Relaxed surfaces of AlZn2 (I4/mmm)

Miller indices refer to the conventional cell with roughly a = 2.8 Å, c = 34.9 Å. A slab's termination, or an adsorbate's site, needn't be the most stable one. Unless it was free, the lattice is the bulk crystal's, which may come from another functional.

A (109) slab (12 Al and 24 Zn atoms), relaxed in RPBE:
36
Lattice="2.8559 0 0 -1.428 21.9988 0 0 0 20.9837" pbc="T T F"
Zn 1.428 13.636 6.729
Zn 0 16.032 6.76
Zn 1.428 18.394 6.813
Al 1.428 8.596 6.905
Al 0 11.176 6.89
Zn 0 20.762 6.903
Zn 0 1.132 7.012
Zn 1.428 3.507 7.1
Al 0 6.011 7.065
Al 0 9.563 9.217
Zn 1.428 12.069 9.218
Zn 0 14.446 9.208
Zn 1.428 16.785 9.249
Al 1.428 6.957 9.318
Zn 0 19.121 9.311
Al 0 4.356 9.418
Zn 1.428 21.473 9.394
Zn 1.428 1.859 9.476
Zn 1.428 10.439 11.507
Al 0 7.942 11.565
Zn 0 12.824 11.59
Al 1.428 5.341 11.666
Zn 1.428 15.176 11.673
Zn 0 17.512 11.735
Zn 1.428 0.229 11.766
Al 0 2.735 11.767
Zn 1.428 19.851 11.776
Al 0 6.287 13.918
Zn 1.428 8.791 13.884
Zn 0 11.166 13.972
Al 0 1.122 14.094
Al 1.428 3.702 14.079
Zn 1.428 13.534 14.081
Zn 0 15.903 14.171
Zn 1.428 18.265 14.224
Zn 0 20.661 14.254

A (109) slab with Cl added as an adsorbate (36 Al, 1 Cl and 72 Zn atoms), relaxed in RPBE with the first 54 atoms held:
109
Lattice="8.5677 0 0 -1.428 21.9988 0 0 0 20.9837" pbc="T T F"
Zn 1.428 13.636 5.479
Zn 4.284 13.636 5.479
Zn 7.14 13.636 5.479
Zn 0 16.032 5.51
Zn 2.856 16.032 5.51
Zn 5.712 16.032 5.51
Al 0 11.176 5.64
Al 2.856 11.176 5.64
Al 5.712 11.176 5.64
Zn 1.428 18.394 5.563
Zn 4.284 18.394 5.563
Zn 7.14 18.394 5.563
Al 1.428 8.596 5.655
Al 4.284 8.596 5.655
Al 7.14 8.596 5.655
Zn 0 20.762 5.653
Zn 2.856 20.762 5.653
Zn 5.712 20.762 5.653
Zn 0 1.132 5.762
Zn 2.856 1.132 5.762
Zn 5.712 1.132 5.762
Zn 1.428 3.507 5.85
Zn 4.284 3.507 5.85
Zn 7.14 3.507 5.85
Al 0 6.011 5.815
Al 2.856 6.011 5.815
Al 5.712 6.011 5.815
Al 0 9.563 7.967
Al 2.856 9.563 7.967
Al 5.712 9.563 7.967
Zn 1.428 12.069 7.968
Zn 4.284 12.069 7.968
Zn 7.14 12.069 7.968
Zn 0 14.446 7.958
Zn 2.856 14.446 7.958
Zn 5.712 14.446 7.958
Zn 1.428 16.785 7.999
Zn 4.284 16.785 7.999
Zn 7.14 16.785 7.999
Al 1.428 6.957 8.068
Al 4.284 6.957 8.068
Al 7.14 6.957 8.068
Zn 0 19.121 8.061
Zn 2.856 19.121 8.061
Zn 5.712 19.121 8.061
Zn 1.428 21.473 8.144
Zn 4.284 21.473 8.144
Zn 7.14 21.473 8.144
Zn 1.428 1.859 8.226
Zn 4.284 1.859 8.226
Zn 7.14 1.859 8.226
Al 0 4.356 8.168
Al 2.856 4.356 8.168
Al 5.712 4.356 8.168
Zn 1.431 10.453 10.225
Zn 4.286 10.457 10.228
Zn 7.142 10.462 10.224
Al 0.003 7.966 10.306
Al 2.86 7.957 10.304
Al 5.717 7.965 10.304
Zn 0.005 12.84 10.28
Zn 2.855 12.836 10.293
Zn 5.716 12.839 10.296
Al 1.43 5.313 10.409
Al 4.29 5.308 10.408
Al 7.146 5.309 10.411
Zn 1.431 15.175 10.396
Zn 4.284 15.167 10.374
Zn 7.158 15.17 10.373
Zn 0.023 17.495 10.408
Zn 2.856 17.489 10.402
Zn 5.721 17.475 10.412
Zn 1.449 0.175 10.49
Zn 4.283 0.173 10.487
Zn 7.149 0.169 10.515
Al 0.002 2.659 10.48
Al 2.857 2.673 10.466
Al 5.706 2.654 10.48
Zn 4.288 19.81 10.478
Zn 7.152 19.807 10.476
Zn 1.442 19.834 10.762
Al 0.004 6.265 12.644
Al 2.861 6.273 12.642
Al 5.722 6.269 12.637
Zn 1.433 8.79 12.605
Zn 4.293 8.79 12.6
Zn 7.145 8.798 12.602
Zn 0.006 11.156 12.668
Zn 2.861 11.155 12.665
Zn 5.718 11.158 12.661
Al 0.005 1.104 12.831
Al 2.869 1.146 12.777
Al 5.734 1.102 12.827
Al 7.147 3.647 12.781
Al 1.432 3.673 12.773
Al 4.288 3.677 12.769
Zn 1.431 13.492 12.785
Zn 4.288 13.48 12.798
Zn 7.149 13.479 12.798
Zn -0.028 15.802 12.893
Zn 2.894 15.803 12.9
Zn 5.717 15.807 12.867
Zn 1.431 18.018 12.939
Zn 7.111 18.147 12.855
Zn 4.326 18.153 12.855
Zn 5.719 20.591 12.967
Zn -0.175 20.667 13.016
Zn 3.045 20.684 13.028
Cl 1.441 19.921 14.904

A (109) slab with Cl added as an adsorbate (36 Al, 1 Cl and 72 Zn atoms), relaxed in RPBE with the first 54 atoms held:
109
Lattice="8.5677 0 0 -1.428 21.9988 0 0 0 20.9837" pbc="T T F"
Zn 1.428 13.636 5.479
Zn 4.284 13.636 5.479
Zn 7.14 13.636 5.479
Zn 0 16.032 5.51
Zn 2.856 16.032 5.51
Zn 5.712 16.032 5.51
Al 0 11.176 5.64
Al 2.856 11.176 5.64
Al 5.712 11.176 5.64
Zn 1.428 18.394 5.563
Zn 4.284 18.394 5.563
Zn 7.14 18.394 5.563
Al 1.428 8.596 5.655
Al 4.284 8.596 5.655
Al 7.14 8.596 5.655
Zn 0 20.762 5.653
Zn 2.856 20.762 5.653
Zn 5.712 20.762 5.653
Zn 0 1.132 5.762
Zn 2.856 1.132 5.762
Zn 5.712 1.132 5.762
Zn 1.428 3.507 5.85
Zn 4.284 3.507 5.85
Zn 7.14 3.507 5.85
Al 0 6.011 5.815
Al 2.856 6.011 5.815
Al 5.712 6.011 5.815
Al 0 9.563 7.967
Al 2.856 9.563 7.967
Al 5.712 9.563 7.967
Zn 1.428 12.069 7.968
Zn 4.284 12.069 7.968
Zn 7.14 12.069 7.968
Zn 0 14.446 7.958
Zn 2.856 14.446 7.958
Zn 5.712 14.446 7.958
Zn 1.428 16.785 7.999
Zn 4.284 16.785 7.999
Zn 7.14 16.785 7.999
Al 1.428 6.957 8.068
Al 4.284 6.957 8.068
Al 7.14 6.957 8.068
Zn 0 19.121 8.061
Zn 2.856 19.121 8.061
Zn 5.712 19.121 8.061
Zn 1.428 21.473 8.144
Zn 4.284 21.473 8.144
Zn 7.14 21.473 8.144
Zn 1.428 1.859 8.226
Zn 4.284 1.859 8.226
Zn 7.14 1.859 8.226
Al 0 4.356 8.168
Al 2.856 4.356 8.168
Al 5.712 4.356 8.168
Zn 1.431 10.464 10.23
Zn 4.289 10.466 10.229
Zn 7.144 10.467 10.228
Al 0.006 7.957 10.31
Al 2.861 7.959 10.311
Al 5.715 7.957 10.313
Zn 0.006 12.858 10.301
Zn 2.861 12.858 10.296
Zn 5.717 12.858 10.304
Al 1.436 5.3 10.416
Al 4.286 5.298 10.416
Al 7.144 5.301 10.415
Zn 1.438 15.2 10.384
Zn 4.291 15.202 10.38
Zn 7.151 15.202 10.38
Zn 0.014 17.524 10.43
Zn 2.864 17.525 10.427
Zn 5.725 17.522 10.425
Zn 1.467 0.193 10.518
Zn 4.26 0.196 10.522
Zn 7.149 0.182 10.488
Al 2.854 2.616 10.526
Al 0.007 2.655 10.479
Al 5.701 2.654 10.48
Zn 1.437 19.844 10.486
Zn 4.289 19.845 10.489
Zn 7.156 19.844 10.488
Al 0.006 6.261 12.648
Al 2.861 6.271 12.648
Al 5.715 6.258 12.65
Zn 1.437 8.817 12.603
Zn 4.293 8.819 12.604
Zn 7.149 8.818 12.601
Zn 0.01 11.204 12.662
Zn 2.865 11.206 12.664
Zn 5.721 11.205 12.661
Al 0.032 1.061 12.798
Al 5.696 1.062 12.805
Al 1.427 3.625 12.777
Al 4.29 3.623 12.779
Al 7.141 3.62 12.768
Zn 1.44 13.567 12.788
Zn 4.292 13.57 12.793
Zn 7.15 13.568 12.787
Zn 0.009 15.929 12.872
Zn 2.866 15.931 12.876
Zn 5.721 15.932 12.869
Zn 1.435 18.276 12.939
Zn 4.286 18.28 12.925
Zn 7.157 18.281 12.933
Zn 5.721 20.629 12.963
Zn 0.039 20.676 12.96
Zn 2.83 20.677 12.957
Al 2.863 1.164 13.538
Cl 2.856 1.189 15.732

A (109) slab with OH added as an adsorbate (36 Al, 1 H, 1 O and 72 Zn atoms), relaxed in RPBE with the first 54 atoms held:
110
Lattice="8.5677 0 0 -1.428 21.9988 0 0 0 20.9837" pbc="T T F"
Zn 1.428 13.636 5.479
Zn 4.284 13.636 5.479
Zn 7.14 13.636 5.479
Zn 0 16.032 5.51
Zn 2.856 16.032 5.51
Zn 5.712 16.032 5.51
Al 0 11.176 5.64
Al 2.856 11.176 5.64
Al 5.712 11.176 5.64
Zn 1.428 18.394 5.563
Zn 4.284 18.394 5.563
Zn 7.14 18.394 5.563
Al 1.428 8.596 5.655
Al 4.284 8.596 5.655
Al 7.14 8.596 5.655
Zn 0 20.762 5.653
Zn 2.856 20.762 5.653
Zn 5.712 20.762 5.653
Zn 0 1.132 5.762
Zn 2.856 1.132 5.762
Zn 5.712 1.132 5.762
Zn 1.428 3.507 5.85
Zn 4.284 3.507 5.85
Zn 7.14 3.507 5.85
Al 0 6.011 5.815
Al 2.856 6.011 5.815
Al 5.712 6.011 5.815
Al 0 9.563 7.967
Al 2.856 9.563 7.967
Al 5.712 9.563 7.967
Zn 1.428 12.069 7.968
Zn 4.284 12.069 7.968
Zn 7.14 12.069 7.968
Zn 0 14.446 7.958
Zn 2.856 14.446 7.958
Zn 5.712 14.446 7.958
Zn 1.428 16.785 7.999
Zn 4.284 16.785 7.999
Zn 7.14 16.785 7.999
Al 1.428 6.957 8.068
Al 4.284 6.957 8.068
Al 7.14 6.957 8.068
Zn 0 19.121 8.061
Zn 2.856 19.121 8.061
Zn 5.712 19.121 8.061
Zn 1.428 21.473 8.144
Zn 4.284 21.473 8.144
Zn 7.14 21.473 8.144
Zn 1.428 1.859 8.226
Zn 4.284 1.859 8.226
Zn 7.14 1.859 8.226
Al 0 4.356 8.168
Al 2.856 4.356 8.168
Al 5.712 4.356 8.168
Zn 1.431 10.459 10.231
Zn 4.291 10.468 10.223
Zn 7.138 10.472 10.23
Al -0.007 7.987 10.29
Al 2.871 7.987 10.291
Al 5.716 7.957 10.31
Zn 0.002 12.846 10.297
Zn 2.858 12.845 10.295
Zn 5.718 12.854 10.296
Al 4.274 5.261 10.431
Al 7.15 5.265 10.43
Al 1.432 5.379 10.369
Zn 1.437 15.18 10.378
Zn 4.289 15.174 10.37
Zn 7.15 15.184 10.369
Zn 0.013 17.496 10.423
Zn 2.872 17.488 10.416
Zn 5.716 17.491 10.412
Zn 1.453 19.805 10.431
Zn 7.134 19.804 10.429
Zn 4.298 0.157 10.465
Zn 7.142 0.151 10.462
Al 0.014 2.639 10.547
Al 2.832 2.636 10.549
Al 5.707 2.639 10.486
Zn 4.291 19.816 10.508
Zn 1.431 0.179 10.652
Al 5.714 6.245 12.644
Al -0.029 6.4 12.617
Al 2.894 6.397 12.619
Zn 7.122 8.848 12.601
Zn 1.433 8.861 12.599
Zn 4.313 8.854 12.597
Al 1.42 3.979 12.722
Zn 0.003 11.21 12.67
Zn 2.866 11.209 12.675
Zn 5.719 11.215 12.68
Al 5.706 1.027 12.818
Al 4.265 3.591 12.787
Al 7.139 3.591 12.785
Zn 1.439 13.542 12.788
Zn 4.289 13.548 12.788
Zn 7.147 13.543 12.797
Zn 0.002 20.413 12.795
Al 2.914 1.005 12.9
Al 8.494 1.003 12.891
Zn 0.007 15.868 12.865
Zn 2.873 15.876 12.87
Zn 5.705 15.875 12.871
Zn 1.464 18.17 12.922
Zn 4.285 18.242 12.925
Zn 7.113 18.167 12.912
Zn 2.823 20.586 12.97
Zn 5.746 20.583 12.959
O 1.413 1.326 14.119
H 1.408 0.818 14.953

A (109) slab (36 Al and 72 Zn atoms), relaxed in RPBE with the first 54 atoms held:
108
Lattice="8.5677 0 0 -1.428 21.9988 0 0 0 20.9837" pbc="T T F"
Zn 1.428 13.636 5.479
Zn 4.284 13.636 5.479
Zn 7.14 13.636 5.479
Zn 0 16.032 5.51
Zn 2.856 16.032 5.51
Zn 5.712 16.032 5.51
Al 0 11.176 5.64
Al 2.856 11.176 5.64
Al 5.712 11.176 5.64
Zn 1.428 18.394 5.563
Zn 4.284 18.394 5.563
Zn 7.14 18.394 5.563
Al 1.428 8.596 5.655
Al 4.284 8.596 5.655
Al 7.14 8.596 5.655
Zn 0 20.762 5.653
Zn 2.856 20.762 5.653
Zn 5.712 20.762 5.653
Zn 0 1.132 5.762
Zn 2.856 1.132 5.762
Zn 5.712 1.132 5.762
Zn 1.428 3.507 5.85
Zn 4.284 3.507 5.85
Zn 7.14 3.507 5.85
Al 0 6.011 5.815
Al 2.856 6.011 5.815
Al 5.712 6.011 5.815
Al 0 9.563 7.967
Al 2.856 9.563 7.967
Al 5.712 9.563 7.967
Zn 1.428 12.069 7.968
Zn 4.284 12.069 7.968
Zn 7.14 12.069 7.968
Zn 0 14.446 7.958
Zn 2.856 14.446 7.958
Zn 5.712 14.446 7.958
Zn 1.428 16.785 7.999
Zn 4.284 16.785 7.999
Zn 7.14 16.785 7.999
Al 1.428 6.957 8.068
Al 4.284 6.957 8.068
Al 7.14 6.957 8.068
Zn 0 19.121 8.061
Zn 2.856 19.121 8.061
Zn 5.712 19.121 8.061
Zn 1.428 21.473 8.144
Zn 4.284 21.473 8.144
Zn 7.14 21.473 8.144
Zn 1.428 1.859 8.226
Zn 4.284 1.859 8.226
Zn 7.14 1.859 8.226
Al 0 4.356 8.168
Al 2.856 4.356 8.168
Al 5.712 4.356 8.168
Zn 1.43 10.466 10.23
Zn 4.287 10.471 10.228
Zn 7.142 10.471 10.229
Al 0.005 7.965 10.307
Al 2.859 7.966 10.307
Al 5.716 7.971 10.306
Zn 0.004 12.857 10.301
Zn 2.858 12.855 10.301
Zn 5.716 12.859 10.3
Al 1.433 5.292 10.415
Al 4.289 5.318 10.413
Al 7.145 5.318 10.413
Zn 1.437 15.195 10.392
Zn 4.292 15.193 10.388
Zn 7.15 15.197 10.392
Zn 0.012 17.515 10.448
Zn 2.868 17.511 10.441
Zn 5.724 17.511 10.44
Zn 1.438 0.171 10.499
Zn 4.289 0.173 10.5
Zn 7.154 0.172 10.499
Al -0.008 2.658 10.484
Al 2.854 2.656 10.484
Al 5.708 2.654 10.481
Zn 1.438 19.826 10.495
Zn 4.295 19.825 10.497
Zn 7.152 19.826 10.496
Al 0.006 6.272 12.641
Al 2.862 6.273 12.641
Al 5.717 6.275 12.641
Zn 1.432 8.814 12.6
Zn 4.289 8.822 12.599
Zn 7.145 8.821 12.6
Zn 0.005 11.202 12.668
Zn 2.86 11.201 12.668
Zn 5.717 11.204 12.669
Al 0 1.066 12.82
Al 2.869 1.066 12.821
Al 5.719 1.056 12.815
Al 1.426 3.633 12.78
Al 4.286 3.64 12.77
Al 7.135 3.64 12.772
Zn 1.433 13.555 12.801
Zn 4.29 13.553 12.799
Zn 7.147 13.557 12.8
Zn 0.007 15.907 12.896
Zn 2.863 15.904 12.89
Zn 5.717 15.905 12.89
Zn 1.435 18.249 12.957
Zn 4.291 18.244 12.952
Zn 7.144 18.248 12.956
Zn 0.007 20.629 12.991
Zn 2.867 20.622 12.981
Zn 5.712 20.622 12.982
